Relaxed structures from a DFT study of these cases:
- tetrakis(dimethylamido)molybdenum adsorbed on a full inhibitor layer of butanethiol (bound by BuSH → C4H9S* + ½ H2; 5.9 per nm²) on bare Mo(110)
- the reaction Mo(NMe2)4 → C8H23MoN4* + H* (by C-H scission; Mo(NMe2)4 = tetrakis(dimethylamido)molybdenum) at a full inhibitor layer of butanethiol (bound by BuSH → C4H9S* + ½ H2; 5.9 per nm²) on bare Mo(110)
- the reaction [C4H9S]* + Mo(NMe2)4 → NMe2* + [C4H9S]Mo(NMe2)3 (Mo(NMe2)4 = tetrakis(dimethylamido)molybdenum) at a full inhibitor layer of butanethiol (bound by BuSH → C4H9S* + ½ H2; 5.9 per nm²) on bare Mo(110)
- the reaction Mo(NMe2)4 → Mo(NMe2)3* + NMe2* (Mo(NMe2)4 = tetrakis(dimethylamido)molybdenum) at a full inhibitor layer of butanethiol (bound by BuSH → C4H9S* + ½ H2; 5.9 per nm²) on bare Mo(110)
- tetrakis(dimethylamido)molybdenum adsorbed on a full inhibitor layer of butanethiol (bound by BuSH → C4H9S* + ½ H2; 5.9 per nm²), less one molecule per cell, on bare Mo(110)
- the reaction Mo(NMe2)4 → C8H23MoN4* + H* (by C-H scission; Mo(NMe2)4 = tetrakis(dimethylamido)molybdenum) at a full inhibitor layer of butanethiol (bound by BuSH → C4H9S* + ½ H2; 5.9 per nm²), less one molecule per cell, on bare Mo(110)
- the reaction Mo(NMe2)4 → Mo(NMe2)3* + NMe2* (Mo(NMe2)4 = tetrakis(dimethylamido)molybdenum) at a full inhibitor layer of butanethiol (bound by BuSH → C4H9S* + ½ H2; 5.9 per nm²), less one molecule per cell, on bare Mo(110)
- the reaction [C4H9S]* + Mo(NMe2)4 → NMe2* + [C4H9S]Mo(NMe2)3 (Mo(NMe2)4 = tetrakis(dimethylamido)molybdenum) at a full inhibitor layer of butanethiol (bound by BuSH → C4H9S* + ½ H2; 5.9 per nm²), less one molecule per cell, on bare Mo(110)

They can include metastable forms and reference structures, such as a clean host or a free molecule. Learned potentials proposed many of the starting structures, and made any amorphous part.

A slab (C44H105Mo89N4S9), relaxed in r2SCAN+rVV10 with the first 44 atoms held:
251
Lattice="12.9631 0 0 -6.1003 11.8623 0 0 0 35" pbc="T T F"
Mo 6.482 0 6
Mo 9.15 0.539 6
Mo 11.819 1.078 6
Mo 1.525 1.618 6
Mo 4.194 2.157 6
Mo 6.863 2.696 6
Mo 9.532 3.235 6
Mo -0.762 3.774 6
Mo 1.906 4.314 6
Mo 4.575 4.853 6
Mo 7.244 5.392 6
Mo -3.05 5.931 6
Mo -0.381 6.47 6
Mo 2.288 7.01 6
Mo 4.957 7.549 6
Mo 7.625 8.088 6
Mo -2.669 8.627 6
Mo 0 9.166 6
Mo 2.669 9.706 6
Mo 5.338 10.245 6
Mo -4.957 10.784 6
Mo -2.288 11.323 6
Mo 0 0 8.223
Mo 2.669 0.539 8.223
Mo 5.338 1.078 8.223
Mo 8.007 1.618 8.223
Mo 10.676 2.157 8.223
Mo 0.381 2.696 8.223
Mo 3.05 3.235 8.223
Mo 5.719 3.774 8.223
Mo 8.388 4.314 8.223
Mo -1.906 4.853 8.223
Mo 0.763 5.392 8.223
Mo 3.431 5.931 8.223
Mo 6.1 6.47 8.223
Mo 8.769 7.01 8.223
Mo -1.525 7.549 8.223
Mo 1.144 8.088 8.223
Mo 3.813 8.627 8.223
Mo 6.482 9.166 8.223
Mo -3.813 9.706 8.223
Mo -1.144 10.245 8.223
Mo 1.525 10.784 8.223
Mo 4.194 11.323 8.223
Mo 11.795 1.097 10.421
Mo 1.54 1.605 10.442
Mo 6.839 2.72 10.438
Mo 1.884 4.344 10.44
Mo -3.059 5.955 10.438
Mo 7.611 8.097 10.445
Mo 2.654 9.712 10.428
Mo 5.348 10.226 10.442
Mo -2.304 11.337 10.423
Mo 0.394 11.842 10.435
Mo 9.148 0.538 10.451
Mo 4.183 2.16 10.459
Mo 9.541 3.236 10.473
Mo -0.775 3.777 10.468
Mo 4.565 4.851 10.453
Mo 7.24 5.385 10.462
Mo -0.4 6.476 10.458
Mo 2.288 6.997 10.459
Mo 4.97 7.541 10.468
Mo -2.659 8.619 10.452
Mo 0.013 9.163 10.463
Mo -4.948 10.785 10.452
Mo 6.857 11.856 12.547
Mo 5.337 1.039 12.571
Mo 7.982 1.593 12.551
Mo 0.38 2.667 12.573
Mo 3.066 3.206 12.584
Mo 8.381 4.334 12.642
Mo -1.877 4.819 12.622
Mo 6.105 6.468 12.597
Mo 8.81 6.976 12.616
Mo 1.162 8.08 12.591
Mo 3.833 8.6 12.581
Mo -3.78 9.688 12.563
Mo -1.12 10.238 12.572
Mo 4.215 11.281 12.562
Mo 5.757 3.763 12.696
Mo 0.824 5.379 12.67
Mo 3.427 5.919 12.684
Mo -1.516 7.53 12.703
Mo 6.509 9.175 12.725
Mo 1.543 10.791 12.746
Mo 2.641 0.504 12.769
Mo 10.626 2.093 12.76
S 9.177 0.61 14.38
S 4.001 1.94 14.388
S -1.04 3.405 14.397
S 0.196 9.519 14.444
S -4.882 10.97 14.394
S 5.184 8.011 14.477
S -2.828 6.679 14.633
S 7.167 3.814 14.715
S 2.186 5.25 14.702
H 7.384 6.11 15.522
H 2.321 7.512 15.61
H -2.629 8.892 15.627
H 5.151 10.035 15.735
H 1.061 0.907 15.908
H 0.117 11.412 15.871
H 4.112 3.65 15.986
C 7.088 5.164 15.983
C 2.093 6.533 16.04
C -2.896 7.911 16.03
H 8.886 2.2 16.093
C 3.969 2.577 16.13
C 5.074 8.993 16.061
C 0.062 10.346 16.111
C -5.037 11.694 16.104
C 8.996 1.115 16.161
C -1.204 3.837 16.191
H -1.282 4.925 16.164
H 6.043 5.242 16.298
H -3.943 7.939 16.346
H 1.054 6.537 16.385
H 4.058 8.82 16.426
H 8.035 0.705 16.48
H 2.947 2.421 16.485
H 10.798 3.436 16.516
H -0.953 10.128 16.453
H 6.935 11.403 16.46
H 11.084 0.997 16.642
H 5.996 2.08 16.592
H 0.893 3.64 16.595
H -2.968 11.459 16.588
H 7.11 8.81 16.698
H 2.101 10.107 16.732
H 9.033 4.766 16.769
H 4.078 6.231 16.788
H -0.945 7.48 16.803
C 10.122 0.711 17.086
C 5.011 2.012 17.068
C -0.06 3.398 17.081
C 7.999 4.777 17.136
C 6.108 8.628 17.103
C 1.096 9.923 17.131
C -3.942 11.291 17.064
H -0.079 2.313 17.227
C 3.047 6.133 17.153
C -1.985 7.456 17.155
H 4.042 11.485 17.204
H 4.821 0.953 17.269
H 6.049 7.558 17.32
H 1.023 8.846 17.307
H -4.004 10.219 17.274
H 7.769 3.75 17.446
H 2.907 5.068 17.376
H -2.205 6.409 17.39
H 2.179 1.29 18.135
H 5.217 3.86 18.14
H 8.152 6.715 18.059
H 3.008 7.994 18.238
H -1.944 9.333 18.21
H 5.968 10.497 18.156
H 0.948 11.756 18.241
H 9.927 2.47 18.306
H -0.105 5.193 18.251
C 2.079 0.224 18.366
C 9.949 1.384 18.449
C 5.013 2.809 18.374
C -0.155 4.113 18.429
C 7.9 5.691 18.35
C 2.873 6.927 18.441
C -2.119 8.277 18.432
C 5.91 9.429 18.389
C 0.907 10.682 18.445
H 6.859 5.719 18.697
H 1.081 0.104 18.807
H 4.009 2.786 18.816
H 1.841 6.811 18.794
H -3.153 8.211 18.791
H 4.894 9.257 18.762
H -0.102 10.488 18.825
H 8.967 1.117 18.856
H -1.141 3.924 18.87
H -1.975 11.646 18.919
H 7.031 2.287 18.968
H 1.924 3.898 19.013
H 12.024 1.232 19.069
H 7.937 9.272 19.139
H 9.846 5.197 19.165
H 4.876 6.64 19.216
H -0.13 7.897 19.202
H 2.945 10.468 19.156
C 6.025 2.305 19.393
C 0.927 3.715 19.422
C -2.964 11.677 19.381
C 11.026 1.025 19.464
C 8.803 5.242 19.491
C 3.841 6.487 19.531
C -1.169 7.818 19.529
C 6.915 9.099 19.483
C 1.924 10.327 19.52
H 5.782 1.29 19.716
H 0.866 2.655 19.682
H 4.888 11.829 19.732
H 8.526 4.244 19.841
H 3.719 5.424 19.756
H -1.353 6.774 19.797
H 6.842 8.053 19.789
H 1.824 9.285 19.833
H -3.167 10.683 19.785
H 3.195 0.51 20.222
H 6.049 2.94 20.281
H 0.837 4.289 20.347
H 8.751 5.924 20.343
H 10.908 1.605 20.383
H -1.279 8.419 20.435
H 6.756 9.72 20.369
H 1.798 10.954 20.406
H 3.69 7.044 20.46
H 3.817 2.728 21.449
H -1.249 10.598 21.421
H 1.504 0.159 21.494
H 2.73 4.105 21.729
H 6.313 0.678 21.823
H 0.154 1.275 21.805
C 3.604 3.565 22.118
H 4.459 4.258 22.074
C 0.723 0.422 22.207
H 6.887 11.437 22.273
H -2.684 10.373 22.439
C -1.651 10.728 22.436
N 4.5 0.261 22.827
C 5.872 0.754 22.826
H 5.896 1.804 23.125
H -1.056 10.088 23.105
H 6.513 0.18 23.51
N 1.302 0.717 23.503
N 3.394 3.089 23.476
Mo 3.15 1.203 23.858
H 2.103 4.675 24.042
H -0.373 1.857 24.151
C 3.027 4.173 24.368
H 3.815 4.939 24.402
C 0.266 1.025 24.48
H 12.576 0.155 24.641
H 0.717 1.292 25.437
H 2.873 3.792 25.378
H -3.821 10.894 25.616
N 3.447 0.771 25.722
H 4.776 2.341 26.111
C -3.104 11.37 26.287
H -2.27 10.674 26.456
C 4.417 1.424 26.581
H 5.284 0.779 26.786
H -3.597 11.53 27.256
H 3.971 1.686 27.551

A slab (C44H105Mo89N4S9), relaxed in r2SCAN+rVV10 with the first 44 atoms held:
251
Lattice="12.9631 0 0 -6.1003 11.8623 0 0 0 35" pbc="T T F"
Mo 6.482 0 6
Mo 9.15 0.539 6
Mo 11.819 1.078 6
Mo 1.525 1.618 6
Mo 4.194 2.157 6
Mo 6.863 2.696 6
Mo 9.532 3.235 6
Mo -0.762 3.774 6
Mo 1.906 4.314 6
Mo 4.575 4.853 6
Mo 7.244 5.392 6
Mo -3.05 5.931 6
Mo -0.381 6.47 6
Mo 2.288 7.01 6
Mo 4.957 7.549 6
Mo 7.625 8.088 6
Mo -2.669 8.627 6
Mo 0 9.166 6
Mo 2.669 9.706 6
Mo 5.338 10.245 6
Mo -4.957 10.784 6
Mo -2.288 11.323 6
Mo 0 0 8.223
Mo 2.669 0.539 8.223
Mo 5.338 1.078 8.223
Mo 8.007 1.618 8.223
Mo 10.676 2.157 8.223
Mo 0.381 2.696 8.223
Mo 3.05 3.235 8.223
Mo 5.719 3.774 8.223
Mo 8.388 4.314 8.223
Mo -1.906 4.853 8.223
Mo 0.763 5.392 8.223
Mo 3.431 5.931 8.223
Mo 6.1 6.47 8.223
Mo 8.769 7.01 8.223
Mo -1.525 7.549 8.223
Mo 1.144 8.088 8.223
Mo 3.813 8.627 8.223
Mo 6.482 9.166 8.223
Mo -3.813 9.706 8.223
Mo -1.144 10.245 8.223
Mo 1.525 10.784 8.223
Mo 4.194 11.323 8.223
Mo 9.141 0.538 10.449
Mo 11.795 1.097 10.423
Mo 6.837 2.724 10.432
Mo 1.884 4.326 10.442
Mo -3.053 5.947 10.447
Mo 2.296 7.003 10.44
Mo 7.613 8.098 10.437
Mo -2.654 8.614 10.443
Mo 2.652 9.712 10.427
Mo 5.347 10.225 10.436
Mo -4.95 10.787 10.442
Mo -2.305 11.342 10.425
Mo 0.393 11.842 10.435
Mo 1.552 1.62 10.471
Mo 4.188 2.156 10.467
Mo 9.543 3.239 10.492
Mo -0.776 3.766 10.475
Mo 4.544 4.849 10.473
Mo 7.245 5.385 10.454
Mo -0.402 6.476 10.464
Mo 4.974 7.549 10.459
Mo 0.011 9.17 10.457
Mo 6.838 11.855 12.549
Mo 5.326 1.065 12.577
Mo 7.964 1.595 12.551
Mo 0.347 2.663 12.596
Mo 0.801 5.401 12.603
Mo 3.438 5.918 12.617
Mo 6.107 6.48 12.597
Mo 8.805 6.976 12.592
Mo 1.191 8.08 12.588
Mo 3.831 8.6 12.587
Mo -3.776 9.68 12.557
Mo -1.133 10.241 12.557
Mo 4.212 11.274 12.554
Mo 5.779 3.791 12.673
Mo 8.37 4.328 12.658
Mo -1.859 4.813 12.706
Mo -1.5 7.538 12.704
Mo 6.527 9.184 12.717
Mo 2.601 0.486 12.751
Mo 10.595 2.072 12.757
Mo 3.059 3.243 12.756
Mo 1.524 10.794 12.756
S 9.088 0.507 14.363
S 3.947 1.746 14.423
S -1.082 3.275 14.431
S 5.235 8.012 14.443
S 0.159 9.421 14.394
S -4.914 10.881 14.369
S 2.194 4.868 14.544
S -2.824 6.525 14.551
S 7.13 3.734 14.716
H 7.325 6.016 15.565
H 2.748 6.956 15.584
H 4.077 5.8 15.739
H -2.61 8.628 15.704
H 5.218 9.955 15.808
C 2.998 5.927 15.856
H 1.148 0.74 15.977
H 4.152 3.48 15.999
C 7.066 5.055 16.017
H 0.07 11.153 15.998
H 8.848 2.043 16.134
C -2.832 7.621 16.065
C 5.157 8.897 16.078
C 0.067 10.067 16.133
C -4.983 11.519 16.118
C 8.907 0.953 16.16
C 3.956 2.418 16.151
C -1.178 3.71 16.23
H -1.016 4.787 16.219
H 6.031 5.105 16.372
H -3.867 7.598 16.418
H 7.926 0.573 16.455
H 2.937 2.301 16.527
H 10.755 3.514 16.536
H 4.15 8.695 16.455
H -0.917 9.774 16.503
H 6.99 11.247 16.493
H 10.982 0.706 16.631
H 5.977 1.898 16.583
H 2.144 9.843 16.6
H -2.908 11.217 16.553
H 0.837 3.188 16.726
H 9.037 4.701 16.748
H -0.846 7.174 16.74
H 7.205 8.693 16.67
C -3.878 11.04 17.034
C 10.008 0.466 17.074
C 4.998 1.825 17.07
C -0.168 3.04 17.139
C 8.013 4.66 17.137
C -1.872 7.14 17.133
C 6.21 8.486 17.081
C 1.174 9.602 17.051
H -0.337 1.96 17.185
H 6.158 7.407 17.245
H 1.142 8.51 17.152
H -3.957 9.96 17.19
H 3.87 11.239 17.172
H 4.802 0.764 17.253
C 2.55 5.59 17.264
H 7.828 3.613 17.405
H 1.482 5.81 17.377
H -2.082 6.09 17.36
H 2.671 4.518 17.453
H 4.427 6.201 18.111
H 8.117 6.557 18.144
H 3.2 7.448 18.129
H 2.261 0.984 18.19
H 5.17 3.657 18.18
H -1.816 9.003 18.21
H 6.062 10.301 18.216
H 9.931 2.21 18.322
C 3.36 6.377 18.292
H 1.104 11.351 18.292
C 9.878 1.122 18.45
C 5.02 2.591 18.392
C 7.91 5.513 18.393
C -1.965 7.942 18.426
C 6.016 9.224 18.403
C 1.051 10.265 18.423
C -3.947 11.772 18.374
C -0.253 3.646 18.542
H -0.13 4.731 18.459
H 8.879 0.917 18.849
H 6.878 5.489 18.768
H -2.982 7.856 18.827
H 5.002 9.025 18.768
H 0.057 10.061 18.835
H -4.949 11.641 18.799
H 7.087 2.193 18.883
H 4.037 2.512 18.875
H -1.261 3.488 18.941
H 3.113 9.977 19.01
H -1.898 11.388 18.979
H 11.93 0.771 19.054
H 9.898 5.07 19.13
H 0.056 7.512 19.079
H 8.044 8.983 19.133
H 1.789 3.239 19.152
C 6.1 2.101 19.341
C 2.113 9.817 19.416
C -2.908 11.324 19.392
C 10.922 0.671 19.462
C 0.772 3.1 19.526
C 8.865 5.051 19.486
C -0.962 7.485 19.477
C 7.018 8.852 19.486
H 5.95 1.05 19.596
H 2.015 8.753 19.648
H 0.63 2.033 19.706
C 3.028 6.014 19.733
H -3.071 10.29 19.703
H 4.679 11.487 19.74
H 8.643 4.025 19.794
H -1.165 6.46 19.797
H 6.904 7.81 19.792
H 3.288 4.973 19.941
H 1.96 6.132 19.938
H 3.162 0.086 20.287
H 6.108 2.664 20.276
H 10.872 1.268 20.375
H 8.806 5.687 20.373
H 3.577 6.642 20.438
H -0.988 8.123 20.365
H 6.892 9.477 20.374
H 2.043 10.369 20.355
H 0.704 3.611 20.489
H 8.046 0.913 21.168
H -0.178 11.404 21.165
H 4.068 2.09 21.38
H 3.007 3.449 21.813
H 7.121 3.857 21.795
H 2.416 1.788 21.954
C 3.304 2.425 22.084
H 6.302 5.378 22.213
C 7.922 0.966 22.26
C -0.222 11.568 22.252
H -1.274 11.58 22.545
N 6.516 0.959 22.621
H 8.397 1.885 22.609
C 6.986 4.598 22.583
H 8.466 0.11 22.689
H 0.263 10.703 22.728
H 7.958 5.079 22.764
N 3.805 2.343 23.445
N 6.494 3.962 23.79
Mo 5.694 2.195 23.87
H 2.489 3.836 24.188
H 1.916 2.171 24.372
C 2.813 2.806 24.4
H 5.603 5.726 24.578
C 6.306 4.929 24.86
H 7.258 5.413 25.121
H 3.22 2.773 25.412
H 4.218 0.376 25.704
N 5.963 1.533 25.673
H 5.924 4.433 25.754
H 7.825 2.466 25.903
C 5.132 0.511 26.284
H -0.45 11.405 26.349
H 7.793 0.774 26.448
C 7.213 1.707 26.394
H 4.848 0.796 27.307
H 7.028 2.034 27.427

A slab (C40H96Mo89N4S8), relaxed in r2SCAN+rVV10 with the first 44 atoms held:
237
Lattice="12.9631 0 0 -6.1003 11.8623 0 0 0 32.5" pbc="T T F"
Mo 6.482 0 6
Mo 9.15 0.539 6
Mo 11.819 1.078 6
Mo 1.525 1.618 6
Mo 4.194 2.157 6
Mo 6.863 2.696 6
Mo 9.532 3.235 6
Mo -0.762 3.774 6
Mo 1.906 4.314 6
Mo 4.575 4.853 6
Mo 7.244 5.392 6
Mo -3.05 5.931 6
Mo -0.381 6.47 6
Mo 2.288 7.01 6
Mo 4.957 7.549 6
Mo 7.625 8.088 6
Mo -2.669 8.627 6
Mo 0 9.166 6
Mo 2.669 9.706 6
Mo 5.338 10.245 6
Mo -4.957 10.784 6
Mo -2.288 11.323 6
Mo 0 0 8.223
Mo 2.669 0.539 8.223
Mo 5.338 1.078 8.223
Mo 8.007 1.618 8.223
Mo 10.676 2.157 8.223
Mo 0.381 2.696 8.223
Mo 3.05 3.235 8.223
Mo 5.719 3.774 8.223
Mo 8.388 4.314 8.223
Mo -1.906 4.853 8.223
Mo 0.763 5.392 8.223
Mo 3.431 5.931 8.223
Mo 6.1 6.47 8.223
Mo 8.769 7.01 8.223
Mo -1.525 7.549 8.223
Mo 1.144 8.088 8.223
Mo 3.813 8.627 8.223
Mo 6.482 9.166 8.223
Mo -3.813 9.706 8.223
Mo -1.144 10.245 8.223
Mo 1.525 10.784 8.223
Mo 4.194 11.323 8.223
Mo 9.138 0.54 10.437
Mo 11.79 1.096 10.413
Mo 6.832 2.725 10.429
Mo 7.252 5.38 10.443
Mo -2.643 8.615 10.441
Mo 2.662 9.727 10.442
Mo 5.363 10.224 10.429
Mo -4.956 10.777 10.444
Mo -2.303 11.332 10.433
Mo 0.389 11.848 10.44
Mo 1.535 1.597 10.45
Mo 4.179 2.16 10.476
Mo 9.55 3.243 10.486
Mo -0.761 3.761 10.467
Mo 1.898 4.328 10.454
Mo 4.547 4.865 10.453
Mo 9.902 5.925 10.451
Mo -0.399 6.451 10.501
Mo 2.295 7.011 10.453
Mo 4.968 7.55 10.462
Mo 7.622 8.09 10.453
Mo 0.018 9.171 10.468
Mo 7.959 1.61 12.541
Mo 12.941 0.031 12.57
Mo 5.317 1.064 12.59
Mo 0.327 2.659 12.57
Mo 3.11 3.255 12.631
Mo 6.136 6.5 12.594
Mo 8.748 6.988 12.604
Mo -1.526 7.535 12.622
Mo 1.14 8.079 12.637
Mo 3.854 8.657 12.575
Mo -3.752 9.696 12.57
Mo -1.13 10.224 12.61
Mo 4.222 11.272 12.575
Mo 2.628 0.5 12.728
Mo 10.626 2.112 12.654
Mo 5.768 3.776 12.666
Mo 8.363 4.312 12.677
Mo 0.869 5.458 12.654
Mo 3.422 5.906 12.671
Mo 6.531 9.198 12.701
Mo -1.941 4.797 12.789
Mo 1.545 10.811 12.751
S 9.096 0.507 14.326
S -5.055 10.734 14.346
S 3.866 1.762 14.414
S -0.174 4.136 14.368
S 4.612 7.261 14.374
S -2.815 6.35 14.515
S 0.267 9.576 14.456
S 7.143 3.642 14.71
H 7.364 5.91 15.591
H -0.764 6.889 15.654
H -1.927 8.228 15.725
C -1.805 7.151 15.871
C 6.975 4.97 15.993
H 0.316 11.372 16.016
C 4.087 7.139 16.142
H 3.037 7.444 16.141
C 9.014 0.738 16.157
C 3.592 1.368 16.207
H 10.079 2.595 16.248
C -0.004 3.947 16.189
H 2.142 4.096 16.154
H 5.904 5.082 16.173
C 0.167 10.299 16.168
C -5.35 10.967 16.17
H 0.909 0.175 16.33
H 3.593 0.276 16.265
H 8.038 1.197 16.34
H 6.553 10.747 16.32
H 11.101 1.168 16.395
H -0.095 2.872 16.365
H 4.146 6.087 16.428
H 2.594 1.739 16.456
H -0.873 10.143 16.475
H -0.867 4.442 16.634
H 1.327 5.582 16.585
H -3.43 10.129 16.648
H 2.942 11.598 16.589
C 10.136 1.595 16.696
H 5.649 1.658 16.735
C 1.299 4.495 16.731
H 4.831 9.068 16.681
H 6.003 7.771 16.867
H 2.155 9.827 16.855
H 4.647 3.068 16.988
C 4.947 8.028 17.015
H 8.18 9.082 17.031
C 4.662 1.976 17.092
H 8.772 4.478 17.052
C -4.451 10.127 17.052
C 1.118 9.724 17.196
C 7.696 4.537 17.255
H -2.335 5.638 17.315
C -2.212 6.726 17.27
H 0.943 8.649 17.304
H 7.378 3.521 17.519
H -3.189 7.153 17.522
H -0.191 6.765 17.988
C 10.048 1.676 18.218
C 1.445 4.147 18.212
H 7.73 6.483 18.18
H 1.517 3.057 18.314
H 3.571 4.564 18.345
C -1.166 7.163 18.293
H -1.07 8.253 18.259
C 7.437 5.459 18.44
H 1.097 11.501 18.406
H -0.826 2.138 18.544
H 9.071 2.087 18.5
H 11.087 3.553 18.503
C 4.581 7.91 18.488
C 0.91 10.429 18.537
C -4.442 10.659 18.483
H -4.051 11.683 18.475
H 4.496 0.487 18.633
H 10.079 0.659 18.63
C 4.483 1.581 18.556
H 6.358 5.495 18.631
H 3.514 8.117 18.605
H 0.532 4.437 18.746
C 11.153 2.515 18.838
H 2.538 5.901 18.843
H 4.726 6.876 18.815
H -0.148 10.342 18.813
H -5.47 10.729 18.848
H 3.492 1.9 18.901
C 2.643 4.814 18.867
H 5.267 9.884 19.049
H -2.58 9.734 19.096
H 6.551 1.844 19.16
H 6.459 8.61 19.305
H 5.539 3.264 19.423
C 5.393 8.845 19.367
C -3.619 9.799 19.429
C 5.553 2.172 19.464
H 9.245 4.956 19.525
H -4.013 8.78 19.472
H 2.832 10.072 19.481
C 8.167 5.008 19.697
C -1.467 6.716 19.715
C 1.771 9.895 19.671
H -1.498 5.626 19.782
H 1.63 8.818 19.799
H 11.11 2.503 19.929
H 2.755 4.509 19.911
H 7.837 4.012 20
H 11.985 0.127 20.086
H -2.433 7.094 20.059
H -0.703 7.069 20.412
H 5.096 8.779 20.416
H -3.619 10.201 20.445
H 5.408 1.873 20.504
H 7.995 5.688 20.536
H 0.653 1.942 20.576
H 1.521 10.377 20.618
H 9.295 1.599 20.984
C 5.828 11.803 21.168
H 6.566 11.019 21.398
H 4.831 11.418 21.392
H 7.9 0.668 21.554
C 0.543 1.683 21.64
H -1.357 4.039 21.585
C 8.553 1.523 21.78
H 7.922 2.424 21.754
H 1.326 0.948 21.878
N 12.174 1.164 21.908
H 0.722 2.584 22.229
H -2.525 5.143 22.341
C -1.59 4.585 22.501
H -0.793 5.325 22.664
N 9.206 1.353 23.066
Mo 11.077 1.75 23.398
N -1.68 3.665 23.621
H 7.585 0.388 24.019
C 8.231 1.27 24.142
H 7.574 2.152 24.17
H 4.292 11.034 24.691
H 10.021 4.923 24.779
C -2.002 4.359 24.857
N 11.641 0.826 25.007
H 8.738 1.187 25.104
H -1.212 5.077 25.121
H 5.95 10.607 25.17
C 5.133 11.329 25.321
H 0.138 2.241 25.516
H 0.683 0.555 25.662
H 10.868 3.643 25.676
C -0.173 1.233 25.797
H 4.818 11.247 26.371
H -0.417 1.239 26.869
